Relaxed crystal structures

CaAuF5 (P-1), relaxed in r2SCAN:
{"group": "P-1", "cell": {"a": 4.29, "b": 5.079, "c": 5.954, "alpha": 93.54, "beta": 102.05, "gamma": 109.06}, "sites": [["Ca", "1a", 0, 0, 0], ["Au", "1g", 0, 0.5, 0.5], ["F", "1d", 0.5, 0, 0], ["F", "2i", 0.1015, 0.3835, 0.8], ["F", "2i", 0.2037, 0.2564, 0.3722]]}

NaAuF6 (R-3), relaxed in r2SCAN:
{"group": "R-3", "cell": {"a": 5.164, "c": 14.824}, "sites": [["Au", "3a", 0, 0, 0], ["Na", "3b", 0, 0, 0.5], ["F", "18f", 0.3052, 0.2941, 0.0753]]}

MgAuF7 (Imma), relaxed in r2SCAN:
{"group": "Imma", "cell": {"a": 7.147, "b": 10.903, "c": 6.784}, "sites": [["Au", "4a", 0, 0, 0], ["Mg", "4c", 0.25, 0.25, 0.25], ["F", "4e", 0, 0.25, 0.3279], ["F", "8h", 0, 0.9716, 0.2768], ["F", "16j", 0.1912, 0.1214, 0.0327]]}

CaAuF7 (Imma), relaxed in r2SCAN:
{"group": "Imma", "cell": {"a": 8.14, "b": 11.693, "c": 6.62}, "sites": [["Au", "4a", 0, 0, 0], ["Ca", "4c", 0.25, 0.25, 0.25], ["F", "4e", 0, 0.25, 0.342], ["F", "8h", 0, 1.0003, 0.2877], ["F", "16j", 0.1667, 0.1152, 0.0018]]}

CaAuF7 (P-1), relaxed in r2SCAN:
{"group": "P-1", "cell": {"a": 4.537, "b": 7.192, "c": 7.78, "alpha": 104.38, "beta": 77.98, "gamma": 92.07}, "sites": [["Ca", "2i", 0.2079, 0.1668, 0.1481], ["Au", "2i", 0.6779, 0.3164, 0.6852], ["F", "2i", 0.2721, 0.9098, 0.9085], ["F", "2i", 0.5255, 0.5607, 0.6872], ["F", "2i", 0.8378, 0.0758, 0.6915], ["F", "2i", 0.3874, 0.1795, 0.5633], ["F", "2i", 0.9628, 0.4686, 0.8091], ["F", "2i", 0.4219, 0.322, 0.9144], ["F", "2i", 0.927, 0.307, 0.453]]}

CdAuF7 (P-1), relaxed in r2SCAN:
{"group": "P-1", "cell": {"a": 4.509, "b": 7.066, "c": 7.719, "alpha": 105.04, "beta": 78.37, "gamma": 92.52}, "sites": [["Cd", "2i", 0.2073, 0.1683, 0.1475], ["Au", "2i", 0.6832, 0.3179, 0.6861], ["F", "2i", 0.2688, 0.9088, 0.906], ["F", "2i", 0.5324, 0.568, 0.6892], ["F", "2i", 0.842, 0.0726, 0.6917], ["F", "2i", 0.3865, 0.1784, 0.564], ["F", "2i", 0.9718, 0.4765, 0.8113], ["F", "2i", 0.4276, 0.322, 0.917], ["F", "2i", 0.9286, 0.3069, 0.4504]]}

CaAuF7 (P-1), relaxed in PBE:
{"group": "P-1", "cell": {"a": 4.657, "b": 7.284, "c": 8.126, "alpha": 104.54, "beta": 76.46, "gamma": 93.3}, "sites": [["Ca", "2i", 0.206, 0.1636, 0.144], ["Au", "2i", 0.674, 0.3152, 0.6885], ["F", "2i", 0.2691, 0.9085, 0.9144], ["F", "2i", 0.531, 0.5591, 0.6901], ["F", "2i", 0.8248, 0.0747, 0.6946], ["F", "2i", 0.3853, 0.1769, 0.5744], ["F", "2i", 0.9564, 0.4698, 0.8056], ["F", "2i", 0.414, 0.3231, 0.9138], ["F", "2i", 0.9252, 0.3027, 0.4604]]}
